Relaxed structures from a DFT study of an adlayer of dmbd on Al-terminated RuAl(100)

They can include metastable forms and reference structures, such as a clean host or a free molecule. Learned potentials proposed many of the starting structures, and made any amorphous part.

A slab (Al72C42H70Ru54), relaxed in rev-vdW-DF2 with the first 72 atoms held:
238
Lattice="12.6974 0 0 0 12.6974 0 0 0 27.5" pbc="T T F"
Al 0 0 6
Al 4.233 0 6
Al 8.465 0 6
Al 2.116 2.116 6
Al 6.349 2.116 6
Al 10.581 2.116 6
Al 0 4.233 6
Al 4.233 4.233 6
Al 8.465 4.233 6
Al 2.116 6.349 6
Al 6.349 6.349 6
Al 10.581 6.349 6
Al 0 8.465 6
Al 4.233 8.465 6
Al 8.465 8.465 6
Al 2.116 10.581 6
Al 6.349 10.581 6
Al 10.581 10.581 6
Ru 2.116 0 7.496
Ru 6.349 0 7.496
Ru 10.581 0 7.496
Ru 0 2.116 7.496
Ru 4.233 2.116 7.496
Ru 8.465 2.116 7.496
Ru 2.116 4.233 7.496
Ru 6.349 4.233 7.496
Ru 10.581 4.233 7.496
Ru 0 6.349 7.496
Ru 4.233 6.349 7.496
Ru 8.465 6.349 7.496
Ru 2.116 8.465 7.496
Ru 6.349 8.465 7.496
Ru 10.581 8.465 7.496
Ru 0 10.581 7.496
Ru 4.233 10.581 7.496
Ru 8.465 10.581 7.496
Al 0 0 8.993
Al 4.233 0 8.993
Al 8.465 0 8.993
Al 2.116 2.116 8.993
Al 6.349 2.116 8.993
Al 10.581 2.116 8.993
Al 0 4.233 8.993
Al 4.233 4.233 8.993
Al 8.465 4.233 8.993
Al 2.116 6.349 8.993
Al 6.349 6.349 8.993
Al 10.581 6.349 8.993
Al 0 8.465 8.993
Al 4.233 8.465 8.993
Al 8.465 8.465 8.993
Al 2.116 10.581 8.993
Al 6.349 10.581 8.993
Al 10.581 10.581 8.993
Ru 2.116 0 10.489
Ru 6.349 0 10.489
Ru 10.581 0 10.489
Ru 0 2.116 10.489
Ru 4.233 2.116 10.489
Ru 8.465 2.116 10.489
Ru 2.116 4.233 10.489
Ru 6.349 4.233 10.489
Ru 10.581 4.233 10.489
Ru 0 6.349 10.489
Ru 4.233 6.349 10.489
Ru 8.465 6.349 10.489
Ru 2.116 8.465 10.489
Ru 6.349 8.465 10.489
Ru 10.581 8.465 10.489
Ru 0 10.581 10.489
Ru 4.233 10.581 10.489
Ru 8.465 10.581 10.489
Al 8.46 0.025 11.982
Al 12.661 0.007 11.969
Al 2.118 2.139 11.964
Al 6.393 2.118 11.987
Al 10.581 2.107 11.98
Al 8.483 4.191 11.978
Al 0.016 4.265 11.998
Al 4.257 4.271 11.989
Al 2.097 6.328 11.997
Al 10.578 6.315 11.985
Al 6.328 6.358 11.985
Al 8.45 8.449 11.951
Al 0.01 8.469 11.967
Al 4.211 8.471 11.973
Al 2.128 10.561 11.95
Al 6.344 10.573 11.963
Al 10.581 10.587 11.974
Al 4.235 12.692 11.978
Ru 2.09 0.006 13.416
Ru 4.259 2.16 13.443
Ru 8.465 10.598 13.448
Ru 10.554 0.013 13.525
Ru 0.007 2.125 13.47
Ru 2.169 4.237 13.542
Ru 10.585 4.182 13.52
Ru 6.411 4.252 13.516
Ru 8.445 6.282 13.47
Ru 4.221 6.389 13.53
Ru 2.092 8.43 13.489
Ru 10.616 8.434 13.46
Ru 6.269 8.484 13.517
Ru 4.268 10.566 13.536
Ru 12.669 10.608 13.482
Ru 6.338 12.663 13.484
Ru 8.53 2.098 13.594
Ru 12.651 6.397 13.566
Al 8.452 8.443 14.639
Al 2.112 10.597 14.693
Al 6.329 2.096 14.825
Al 4.184 0.027 14.909
Al 2.156 2.088 14.886
Al 0.036 4.229 14.87
Al 0.007 0.023 14.977
Al 4.322 4.319 15.001
Al 10.511 6.299 15.006
Al 2.048 6.351 14.998
Al 6.329 6.398 14.997
Al 12.69 8.588 15.025
Al 6.37 10.6 15.022
Al 10.568 10.573 14.957
Al 8.421 12.643 14.998
Al 10.725 2.053 15.143
Al 8.547 4.21 15.08
Al 4.071 8.472 15.085
H 6.395 0.687 16.323
H 11.179 4.318 16.572
H 10.172 8.94 16.635
H 5.937 3.933 16.686
H 7.814 9.801 16.681
C 2.645 1.552 16.756
H 3.432 5.823 16.752
C 3.749 0.45 16.861
C 12.261 0.412 16.915
H 7.721 5.904 16.866
C 6.827 6.551 16.946
H 9.452 7.341 16.922
C 10.279 10.005 16.896
C 8.539 0.037 17.016
C 12.181 4.21 17.002
C 4.961 4.301 17.038
C 2.379 6.024 17.006
C 10.268 6.587 17.006
C 0.377 8.906 16.989
H 1.475 9.071 16.97
C 6.836 10.235 16.971
H 8.654 1.129 17.128
C 6.037 1.427 17.063
C 11.609 1.797 17.122
H 9.173 2.954 17.148
C 8.65 3.931 17.098
H 7.259 7.562 17.075
H 4.963 7.774 17.144
H 2.361 11.465 17.057
H 9.576 12.355 17.081
H 11.488 12.359 17.146
H 1.901 5.05 17.172
H 11.15 7.207 17.245
C 4.064 8.422 17.155
H 6.234 9.359 17.227
H 9.284 10.361 17.166
H 1.762 1.196 17.285
H 2.952 2.48 17.255
H 7.603 3.648 17.315
H 4.387 3.426 17.354
H 0.323 7.858 17.357
H 4.423 9.428 17.399
C 12.48 2.961 17.49
H 12.569 5.115 17.473
H 0.362 0.188 17.647
C 4.847 1.101 17.632
C 3.187 11.948 17.62
H 6.803 1.929 17.652
H 3.961 11.188 17.797
C 12.471 9.777 18.041
C 11.173 10.169 18.052
C 5.178 5.178 18.207
C 6.106 6.176 18.186
C 2.359 6.874 18.185
C 6.991 11.103 18.165
C 7.757 12.225 18.188
C 9.111 4.731 18.295
C 9.913 5.824 18.25
C 3.197 7.961 18.271
H 10.007 1.046 18.422
C 10.841 1.741 18.484
H 1.643 3.468 18.488
H 2.744 12.232 18.593
C 0.726 2.893 18.667
H 10.475 2.725 18.803
H 1.69 10.15 18.934
H 0.992 1.874 18.969
C 4.608 1.431 19.078
H 0.742 5.728 19.061
H 5.626 9.812 19.222
C 0.636 10.178 19.208
H 7.971 1.395 19.262
H 11.517 1.362 19.271
H 3.602 1.833 19.265
H 3.493 4.318 19.253
C 1.468 6.498 19.345
H 6.449 8.015 19.25
H 9.497 10.759 19.271
C 10.593 10.772 19.31
C 6.54 6.931 19.409
H 11.435 6.855 19.373
C 6.323 10.624 19.434
C 7.894 0.319 19.469
H 5.363 2.124 19.468
H 0.212 3.377 19.516
H 7.429 4.21 19.513
C 4.441 4.828 19.477
C 10.388 6.544 19.496
H 3.563 9.716 19.513
H 10.912 11.818 19.469
C 8.531 4.208 19.593
H 7.614 6.747 19.578
H 9.82 7.483 19.642
C 3.402 8.633 19.604
H 0.4 11.196 19.558
H 4.686 0.496 19.658
H 0.903 7.359 19.73
H 8.822 3.164 19.786
H 8.812 0.047 20.02
H 5.759 11.41 19.959
H 5.029 4.143 20.113
H 4.209 5.712 20.085
H 4.315 8.226 20.074
H 0.504 9.511 20.081
H 7.058 0.173 20.162
H 2.046 6.091 20.192
H 7.064 10.237 20.158
H 10.912 10.21 20.203
H 6.005 6.661 20.328
H 2.581 8.471 20.31
H 10.319 5.954 20.419
H 8.796 4.796 20.479

A slab (Al72C42H70Ru54), relaxed in rev-vdW-DF2 with the first 72 atoms held:
238
Lattice="12.6974 0 0 0 12.6974 0 0 0 27.5" pbc="T T F"
Al 0 0 6
Al 4.233 0 6
Al 8.465 0 6
Al 2.116 2.116 6
Al 6.349 2.116 6
Al 10.581 2.116 6
Al 0 4.233 6
Al 4.233 4.233 6
Al 8.465 4.233 6
Al 2.116 6.349 6
Al 6.349 6.349 6
Al 10.581 6.349 6
Al 0 8.465 6
Al 4.233 8.465 6
Al 8.465 8.465 6
Al 2.116 10.581 6
Al 6.349 10.581 6
Al 10.581 10.581 6
Ru 2.116 0 7.496
Ru 6.349 0 7.496
Ru 10.581 0 7.496
Ru 0 2.116 7.496
Ru 4.233 2.116 7.496
Ru 8.465 2.116 7.496
Ru 2.116 4.233 7.496
Ru 6.349 4.233 7.496
Ru 10.581 4.233 7.496
Ru 0 6.349 7.496
Ru 4.233 6.349 7.496
Ru 8.465 6.349 7.496
Ru 2.116 8.465 7.496
Ru 6.349 8.465 7.496
Ru 10.581 8.465 7.496
Ru 0 10.581 7.496
Ru 4.233 10.581 7.496
Ru 8.465 10.581 7.496
Al 0 0 8.993
Al 4.233 0 8.993
Al 8.465 0 8.993
Al 2.116 2.116 8.993
Al 6.349 2.116 8.993
Al 10.581 2.116 8.993
Al 0 4.233 8.993
Al 4.233 4.233 8.993
Al 8.465 4.233 8.993
Al 2.116 6.349 8.993
Al 6.349 6.349 8.993
Al 10.581 6.349 8.993
Al 0 8.465 8.993
Al 4.233 8.465 8.993
Al 8.465 8.465 8.993
Al 2.116 10.581 8.993
Al 6.349 10.581 8.993
Al 10.581 10.581 8.993
Ru 2.116 0 10.489
Ru 6.349 0 10.489
Ru 10.581 0 10.489
Ru 0 2.116 10.489
Ru 4.233 2.116 10.489
Ru 8.465 2.116 10.489
Ru 2.116 4.233 10.489
Ru 6.349 4.233 10.489
Ru 10.581 4.233 10.489
Ru 0 6.349 10.489
Ru 4.233 6.349 10.489
Ru 8.465 6.349 10.489
Ru 2.116 8.465 10.489
Ru 6.349 8.465 10.489
Ru 10.581 8.465 10.489
Ru 0 10.581 10.489
Ru 4.233 10.581 10.489
Ru 8.465 10.581 10.489
Al 6.351 2.12 11.942
Al 8.471 4.209 11.946
Al 10.621 6.347 11.945
Al 12.692 0.002 11.955
Al 2.106 2.119 11.966
Al 10.593 2.104 11.957
Al 0.013 4.26 11.968
Al 4.208 4.272 12.009
Al 2.165 6.339 12.018
Al 6.332 6.376 11.966
Al 0.013 8.44 11.986
Al 4.207 8.488 12.017
Al 8.421 8.482 11.989
Al 2.129 10.548 12.003
Al 6.35 10.542 12
Al 10.579 10.599 11.96
Al 4.234 12.693 11.959
Al 8.447 12.688 11.968
Ru 8.465 6.323 13.397
Ru 4.19 2.13 13.451
Ru 8.509 2.109 13.465
Ru 0.007 2.176 13.466
Ru 10.608 4.199 13.485
Ru 6.354 4.285 13.483
Ru 0.082 6.332 13.543
Ru 10.553 8.503 13.453
Ru 12.686 10.542 13.471
Ru 4.238 10.628 13.546
Ru 8.492 10.588 13.523
Ru 6.333 12.65 13.471
Ru 2.152 12.679 13.492
Ru 10.515 12.686 13.501
Ru 2.08 4.21 13.576
Ru 4.303 6.407 13.581
Ru 2.094 8.421 13.597
Ru 6.297 8.456 13.596
Al 12.68 0.005 14.646
Al 6.354 2.115 14.626
Al 10.592 6.361 14.652
Al 8.527 4.231 14.84
Al 8.471 8.399 14.939
Al 4.248 0.061 14.999
Al 8.37 0.052 15.026
Al 2.068 2.047 14.972
Al 10.591 2.1 14.966
Al 4.239 4.214 14.959
Al 12.573 8.45 15.014
Al 2.035 10.55 14.993
Al 6.409 10.602 15.044
Al 10.605 10.576 15.023
Al 12.602 4.238 15.126
Al 2.201 6.253 15.088
Al 6.513 6.352 15.082
Al 4.161 8.592 15.098
H 7.354 3.796 16.463
H 12.281 1.525 16.552
H 8.223 10.506 16.628
H 7.179 1.429 16.7
H 4.581 1.745 16.695
H 4.152 10.454 16.694
C 11.21 1.637 16.841
H 5.298 5.248 16.827
H 3.727 6.75 16.847
H 9.476 6.993 16.757
C 8.495 7.526 16.794
C 7.968 0.655 16.943
C 4.744 4.295 16.941
H 10.832 0.618 16.981
C 4.466 0.683 16.972
C 1.99 2.206 17.031
H 2.809 2.952 16.975
C 8.258 4.137 16.998
H 11.316 5.251 16.97
C 7.333 6.487 17.04
C 12.423 8.219 17.005
C 7.165 10.499 16.961
C 10.763 10.825 17.032
C 1.744 10.944 16.976
H 2.48 11.787 16.972
H 5.513 3.523 17.106
C 12.146 4.513 17.134
C 2.724 6.351 17.107
H 12.626 7.139 17.113
C 4.114 9.415 17.073
H 0.761 11.434 17.051
H 11.716 11.39 17.092
H 8.812 1.307 17.225
H 6.981 9.456 17.247
H 5.445 0.27 17.255
H 1.069 2.759 17.26
H 0.697 8.688 17.284
H 9.99 11.58 17.268
H 5.121 9.201 17.432
H 8.84 3.35 17.484
H 0.275 5.148 17.505
H 2.123 7.204 17.455
C 8.065 5.34 17.64
H 5.604 7.655 17.658
H 8.602 8.204 17.657
C 2.284 1.21 18.037
C 11.418 8.607 18.037
C 3.501 0.543 18.064
C 11.166 2.377 18.122
C 3.868 4.396 18.12
C 6.36 7.014 18.108
C 10.726 9.775 18.09
C 2.001 10.087 18.138
C 2.889 5.357 18.177
C 3.15 9.325 18.171
C 7.075 11.358 18.17
C 7.482 12.655 18.177
C 11.691 3.622 18.271
H 0.331 0.539 18.603
H 5.815 6.191 18.595
H 11.121 6.617 18.748
H 6.867 7.595 18.898
C 8.601 5.482 19.031
H 10.246 0.649 19.055
C 1.233 0.959 19.075
H 4.904 2.753 19.074
H 0.213 10.778 19.14
H 7.679 1.853 19.202
H 9.499 4.872 19.165
C 11.338 7.611 19.162
H 4.184 7.727 19.218
H 9.328 11.021 19.174
H 3.518 11.383 19.173
C 3.894 12.418 19.248
C 10.65 1.631 19.332
C 4.173 3.536 19.317
H 1.274 6.213 19.33
H 8.801 6.518 19.324
H 5.64 10.211 19.302
H 4.98 12.355 19.305
C 7.419 0.81 19.433
C 2.094 5.494 19.443
C 3.492 8.553 19.415
C 1.111 10.189 19.351
C 9.998 10.174 19.357
C 6.641 10.645 19.425
H 0.92 1.906 19.541
H 7.318 9.798 19.621
H 3.279 3.043 19.732
C 11.809 4.14 19.693
H 7.833 5.079 19.718
H 12.106 5.188 19.741
H 12.309 7.519 19.681
H 0.789 9.207 19.726
H 1.675 4.533 19.769
H 9.403 9.365 19.804
H 1.545 0.263 19.859
H 6.415 0.826 19.886
H 9.86 2.187 19.861
H 10.585 7.835 19.926
H 2.599 8.143 19.903
H 11.448 1.461 20.077
H 4.6 4.148 20.136
H 10.724 10.492 20.131
H 3.517 0.141 20.192
H 8.114 0.465 20.217
H 3.974 9.216 20.159
H 1.645 10.677 20.187
H 12.556 3.559 20.267
H 10.873 4.028 20.262
H 2.733 5.848 20.273
H 6.634 11.281 20.319

A slab (Al72C42H70Ru54), relaxed in rev-vdW-DF2 with the first 72 atoms held:
238
Lattice="12.6974 0 0 0 12.6974 0 0 0 27.5" pbc="T T F"
Al 0 0 6
Al 4.233 0 6
Al 8.465 0 6
Al 2.116 2.116 6
Al 6.349 2.116 6
Al 10.581 2.116 6
Al 0 4.233 6
Al 4.233 4.233 6
Al 8.465 4.233 6
Al 2.116 6.349 6
Al 6.349 6.349 6
Al 10.581 6.349 6
Al 0 8.465 6
Al 4.233 8.465 6
Al 8.465 8.465 6
Al 2.116 10.581 6
Al 6.349 10.581 6
Al 10.581 10.581 6
Ru 2.116 0 7.496
Ru 6.349 0 7.496
Ru 10.581 0 7.496
Ru 0 2.116 7.496
Ru 4.233 2.116 7.496
Ru 8.465 2.116 7.496
Ru 2.116 4.233 7.496
Ru 6.349 4.233 7.496
Ru 10.581 4.233 7.496
Ru 0 6.349 7.496
Ru 4.233 6.349 7.496
Ru 8.465 6.349 7.496
Ru 2.116 8.465 7.496
Ru 6.349 8.465 7.496
Ru 10.581 8.465 7.496
Ru 0 10.581 7.496
Ru 4.233 10.581 7.496
Ru 8.465 10.581 7.496
Al 0 0 8.993
Al 4.233 0 8.993
Al 8.465 0 8.993
Al 2.116 2.116 8.993
Al 6.349 2.116 8.993
Al 10.581 2.116 8.993
Al 0 4.233 8.993
Al 4.233 4.233 8.993
Al 8.465 4.233 8.993
Al 2.116 6.349 8.993
Al 6.349 6.349 8.993
Al 10.581 6.349 8.993
Al 0 8.465 8.993
Al 4.233 8.465 8.993
Al 8.465 8.465 8.993
Al 2.116 10.581 8.993
Al 6.349 10.581 8.993
Al 10.581 10.581 8.993
Ru 2.116 0 10.489
Ru 6.349 0 10.489
Ru 10.581 0 10.489
Ru 0 2.116 10.489
Ru 4.233 2.116 10.489
Ru 8.465 2.116 10.489
Ru 2.116 4.233 10.489
Ru 6.349 4.233 10.489
Ru 10.581 4.233 10.489
Ru 0 6.349 10.489
Ru 4.233 6.349 10.489
Ru 8.465 6.349 10.489
Ru 2.116 8.465 10.489
Ru 6.349 8.465 10.489
Ru 10.581 8.465 10.489
Ru 0 10.581 10.489
Ru 4.233 10.581 10.489
Ru 8.465 10.581 10.489
Al 2.133 2.139 11.942
Al 8.494 4.221 11.949
Al 8.461 0.018 11.973
Al 6.367 2.11 11.957
Al 10.585 2.093 11.961
Al 4.25 4.239 11.99
Al 0.025 4.285 11.991
Al 2.099 6.344 11.995
Al 10.594 6.331 11.993
Al 6.324 6.368 11.974
Al 0.014 8.471 11.986
Al 4.207 8.461 11.99
Al 8.449 8.467 11.957
Al 2.117 10.557 11.965
Al 6.343 10.559 11.978
Al 10.585 10.589 11.984
Al 4.223 12.684 11.959
Al 12.662 12.687 11.981
Ru 12.688 2.148 13.416
Ru 2.088 0.002 13.454
Ru 4.256 2.127 13.499
Ru 8.544 2.144 13.505
Ru 10.596 4.193 13.508
Ru 6.42 4.261 13.461
Ru 4.217 6.347 13.535
Ru 8.446 6.3 13.455
Ru 2.098 8.419 13.539
Ru 6.271 8.454 13.536
Ru 10.611 8.453 13.477
Ru 8.471 10.619 13.48
Ru 12.665 10.59 13.527
Ru 6.313 12.654 13.485
Ru 2.177 4.272 13.555
Ru 12.678 6.391 13.581
Ru 4.246 10.549 13.551
Ru 10.549 12.694 13.567
Al 2.108 2.126 14.7
Al 6.406 2.123 14.702
Al 8.453 8.452 14.653
Al 2.095 10.576 14.724
Al 4.158 0.016 14.803
Al 0.005 0.034 14.942
Al 8.351 0.051 14.893
Al 0.041 4.236 14.888
Al 4.393 4.228 15.025
Al 8.557 4.242 15.04
Al 6.313 6.34 14.982
Al 10.524 6.338 14.989
Al 6.343 10.539 14.992
Al 10.591 10.562 15.023
Al 10.717 2.046 15.077
Al 2.083 6.355 15.074
Al 4.107 8.435 15.138
Al 12.658 8.542 15.09
H 11.297 4.425 16.396
H 7.918 10.395 16.608
H 1.034 1.557 16.738
H 5.763 3.011 16.747
C 0.118 0.92 16.783
H 3.656 5.773 16.754
H 7.68 5.783 16.849
H 9.126 7.191 16.767
H 4.609 11.961 16.755
C 7.925 0.401 16.901
C 6.713 6.306 16.943
H 9.654 9.26 16.877
H 8.892 12.542 16.88
H 8.183 1.455 17.029
H 9.289 2.941 17.033
C 4.94 3.759 16.964
C 8.707 3.886 17.035
C 12.203 4.216 16.998
C 2.596 5.963 17.006
C 10.084 6.654 16.963
C 10.239 10.203 16.986
C 6.884 10.371 16.988
C 11.53 1.795 17.051
C 0.197 8.562 17.094
H 2.854 10.466 17.085
H 2.155 4.966 17.189
H 7.025 7.345 17.168
H 10.78 7.466 17.219
H 5.143 7.817 17.213
C 4.212 8.412 17.208
H 1.294 8.704 17.183
H 4.104 3.095 17.253
H 7.679 3.543 17.278
H 0.117 7.477 17.336
H 6.664 9.331 17.262
H 9.466 10.935 17.257
H 1.301 11.356 17.321
C 4.116 0.034 17.373
H 12.586 5.098 17.518
H 4.548 9.429 17.466
H 4.713 0.909 17.622
H 10.595 12.643 17.634
H 0.282 0.278 17.665
C 12.069 3.029 17.692
C 2.281 11.112 17.769
C 7.145 12.602 18.02
C 10.752 0.944 18.058
C 6.056 5.723 18.143
C 6.731 11.291 18.11
C 3.035 12.356 18.103
C 5.341 4.567 18.169
C 9.199 4.653 18.239
C 9.861 5.834 18.198
C 12.249 9.319 18.227
C 11.113 10.055 18.181
H 9.782 1.365 18.346
C 2.618 6.761 18.251
C 3.378 7.886 18.348
H 2.855 2.356 18.424
H 2.046 10.509 18.651
H 6.847 1.901 18.776
H 11.333 0.781 18.982
C 6.89 0.869 19.149
C 12.467 3.007 19.134
H 0.762 6.152 19.168
H 6.499 7.531 19.226
C 2.619 0.429 19.295
C 2.636 1.768 19.315
H 11.463 6.731 19.308
H 9.641 11.212 19.295
H 0.509 3.785 19.357
C 1.842 6.165 19.396
C 6.378 6.456 19.427
C 10.389 6.522 19.433
H 6.09 9.699 19.41
C 6.17 10.79 19.411
H 0.138 2.033 19.473
H 4.831 2.896 19.452
H 9.275 2.91 19.527
C 8.873 3.937 19.53
C 4.942 3.986 19.512
H 2.14 5.115 19.543
H 1.176 8.652 19.475
C 10.542 10.611 19.476
H 7.78 3.827 19.627
H 9.906 7.508 19.555
C 0.198 9.12 19.581
H 3.595 9.668 19.572
H 5.168 11.203 19.625
H 5.958 0.659 19.693
H 11.562 3.246 19.722
C 3.615 8.575 19.672
H 7.346 6.117 19.837
H 7.714 0.839 19.888
H 3.977 4.387 19.868
H 11.26 11.24 20.029
H 4.619 8.33 20.051
H 0.32 10.062 20.139
H 2.394 2.323 20.222
H 5.616 6.337 20.207
H 12.284 8.469 20.233
H 10.257 9.793 20.164
H 5.68 4.192 20.3
H 6.816 11.082 20.255
H 1.169 11.915 20.345
H 9.236 4.434 20.438
H 10.266 5.963 20.368
H 1.964 6.679 20.355
H 2.905 8.3 20.46
C 2.168 12.352 20.507
H 2.845 11.517 20.749
H 2.107 0.317 21.381

A slab (Al72C42H70Ru54), relaxed in rev-vdW-DF2 with the first 72 atoms held:
238
Lattice="12.6974 0 0 0 12.6974 0 0 0 27.5" pbc="T T F"
Al 0 0 6
Al 4.233 0 6
Al 8.465 0 6
Al 2.116 2.116 6
Al 6.349 2.116 6
Al 10.581 2.116 6
Al 0 4.233 6
Al 4.233 4.233 6
Al 8.465 4.233 6
Al 2.116 6.349 6
Al 6.349 6.349 6
Al 10.581 6.349 6
Al 0 8.465 6
Al 4.233 8.465 6
Al 8.465 8.465 6
Al 2.116 10.581 6
Al 6.349 10.581 6
Al 10.581 10.581 6
Ru 2.116 0 7.496
Ru 6.349 0 7.496
Ru 10.581 0 7.496
Ru 0 2.116 7.496
Ru 4.233 2.116 7.496
Ru 8.465 2.116 7.496
Ru 2.116 4.233 7.496
Ru 6.349 4.233 7.496
Ru 10.581 4.233 7.496
Ru 0 6.349 7.496
Ru 4.233 6.349 7.496
Ru 8.465 6.349 7.496
Ru 2.116 8.465 7.496
Ru 6.349 8.465 7.496
Ru 10.581 8.465 7.496
Ru 0 10.581 7.496
Ru 4.233 10.581 7.496
Ru 8.465 10.581 7.496
Al 0 0 8.993
Al 4.233 0 8.993
Al 8.465 0 8.993
Al 2.116 2.116 8.993
Al 6.349 2.116 8.993
Al 10.581 2.116 8.993
Al 0 4.233 8.993
Al 4.233 4.233 8.993
Al 8.465 4.233 8.993
Al 2.116 6.349 8.993
Al 6.349 6.349 8.993
Al 10.581 6.349 8.993
Al 0 8.465 8.993
Al 4.233 8.465 8.993
Al 8.465 8.465 8.993
Al 2.116 10.581 8.993
Al 6.349 10.581 8.993
Al 10.581 10.581 8.993
Ru 2.116 0 10.489
Ru 6.349 0 10.489
Ru 10.581 0 10.489
Ru 0 2.116 10.489
Ru 4.233 2.116 10.489
Ru 8.465 2.116 10.489
Ru 2.116 4.233 10.489
Ru 6.349 4.233 10.489
Ru 10.581 4.233 10.489
Ru 0 6.349 10.489
Ru 4.233 6.349 10.489
Ru 8.465 6.349 10.489
Ru 2.116 8.465 10.489
Ru 6.349 8.465 10.489
Ru 10.581 8.465 10.489
Ru 0 10.581 10.489
Ru 4.233 10.581 10.489
Ru 8.465 10.581 10.489
Al 6.363 2.127 11.934
Al 2.125 2.111 11.951
Al 10.577 2.135 11.97
Al 8.491 4.217 11.966
Al 4.235 4.278 11.968
Al 12.689 4.263 11.985
Al 10.607 6.325 11.964
Al 2.166 6.355 12.001
Al 6.332 6.387 11.97
Al 0.009 8.462 11.984
Al 4.207 8.487 12.017
Al 8.428 8.465 11.989
Al 2.117 10.549 12.007
Al 6.345 10.545 11.99
Al 10.584 10.587 11.955
Al 4.228 12.691 11.963
Al 8.445 12.684 11.957
Al 12.688 12.67 11.972
Ru 0.02 2.114 13.394
Ru 4.227 2.143 13.423
Ru 8.445 6.324 13.443
Ru 8.486 2.1 13.479
Ru 2.179 4.216 13.504
Ru 6.312 4.308 13.479
Ru 0.089 6.357 13.514
Ru 10.561 8.504 13.46
Ru 4.226 10.625 13.536
Ru 8.486 10.567 13.509
Ru 12.676 10.571 13.507
Ru 2.128 12.681 13.49
Ru 6.342 12.65 13.452
Ru 10.51 12.673 13.466
Ru 10.604 4.209 13.649
Ru 4.287 6.414 13.586
Ru 2.079 8.43 13.593
Ru 6.304 8.473 13.59
Al 6.337 2.108 14.624
Al 10.608 6.402 14.67
Al 12.632 0.054 14.819
Al 8.394 4.215 14.821
Al 2.169 2.056 14.906
Al 0.146 4.163 14.874
Al 4.248 0.055 14.981
Al 10.546 1.998 14.95
Al 4.238 4.27 15.009
Al 8.482 8.39 14.967
Al 12.572 8.455 15.034
Al 2.025 10.567 15.001
Al 6.39 10.611 15.025
Al 10.575 10.572 15.017
Al 8.39 12.694 15.006
Al 2.172 6.255 15.097
Al 6.464 6.436 15.133
Al 4.139 8.585 15.081
C 10.777 4.558 16.003
H 6.887 3.969 16.382
H 10.923 5.601 16.434
H 9.857 4.258 16.526
C 12.319 1.08 16.617
C 11.94 3.701 16.592
H 8.216 10.499 16.575
H 7.136 1.256 16.657
H 3.464 2.627 16.691
H 5.015 1.483 16.785
C 11.366 2.261 16.782
H 4.331 10.361 16.756
C 7.998 0.579 16.915
H 0.655 1.3 16.881
H 5.289 5.283 16.945
H 3.635 6.78 16.868
H 9.475 7.06 16.887
C 8.493 7.577 16.854
C 7.164 10.504 16.931
H 11.931 11.025 16.923
H 2.705 11.731 16.923
C 4.624 0.455 16.969
C 2.466 2.26 16.961
C 7.752 4.074 17.038
C 4.642 4.385 17.015
C 12.423 8.203 17.046
C 10.868 10.756 17.041
C 1.855 11.014 16.985
H 8.793 1.309 17.123
C 2.622 6.398 17.12
C 7.329 6.559 17.097
C 4.119 9.319 17.062
H 0.968 11.649 17.12
H 1.819 3.12 17.161
H 5.334 3.551 17.216
H 12.687 7.138 17.159
H 6.956 9.459 17.18
H 5.489 12.524 17.22
H 11.967 0.251 17.25
H 0.684 8.733 17.284
H 10.327 11.677 17.316
H 2.044 7.278 17.43
H 5.069 8.886 17.379
H 8.116 3.155 17.498
C 7.938 5.293 17.618
H 0.181 5.333 17.665
H 8.566 8.318 17.666
C 12.45 4.344 17.868
C 3.683 0.496 18.101
C 2.591 1.339 18.068
C 10.69 2.111 18.148
C 11.435 8.567 18.094
C 10.756 9.75 18.12
C 2.056 10.135 18.137
C 3.784 4.534 18.218
H 6.166 8.086 18.152
C 3.158 9.308 18.169
C 7.138 11.314 18.175
C 7.598 12.594 18.185
H 10.302 1.093 18.28
H 9.863 2.811 18.327
H 0.545 3.755 18.338
C 2.79 5.464 18.259
C 6.47 7.05 18.285
H 5.568 6.441 18.443
H 11.662 4.475 18.634
H 9.716 4.802 18.748
C 8.773 5.353 18.868
H 0.753 2.011 18.989
H 11.413 2.264 18.971
H 11.441 6.582 18.953
H 0.277 10.894 19.102
H 4.011 11.317 19.1
C 1.614 1.377 19.214
H 6.997 1.674 19.244
H 4.431 2.704 19.176
H 9.008 6.376 19.171
H 7.043 7.042 19.23
H 4.064 7.642 19.219
H 5.695 10.139 19.242
H 9.378 11.044 19.168
C 11.377 7.63 19.274
C 1.169 10.301 19.344
C 4.007 12.395 19.32
C 7.621 0.775 19.411
C 4.222 3.757 19.428
H 1.198 6.415 19.385
C 3.485 8.549 19.424
C 10.044 10.198 19.372
C 6.696 10.561 19.399
H 1.227 0.377 19.462
C 1.997 5.679 19.531
H 8.637 1.142 19.628
H 7.363 9.701 19.567
H 8.225 4.855 19.687
H 5.021 12.651 19.664
H 5.172 4.178 19.815
H 0.83 9.344 19.764
H 1.533 4.752 19.902
H 10.473 7.746 19.884
H 9.457 9.406 19.858
H 12.233 7.791 19.957
H 2.587 8.267 19.985
H 2.091 1.778 20.125
H 4.092 9.176 20.105
H 10.786 10.537 20.12
H 3.309 12.568 20.148
H 1.711 10.821 20.154
H 7.253 0.282 20.32
H 3.496 3.775 20.252
H 2.641 6.05 20.345
H 6.674 11.154 20.32
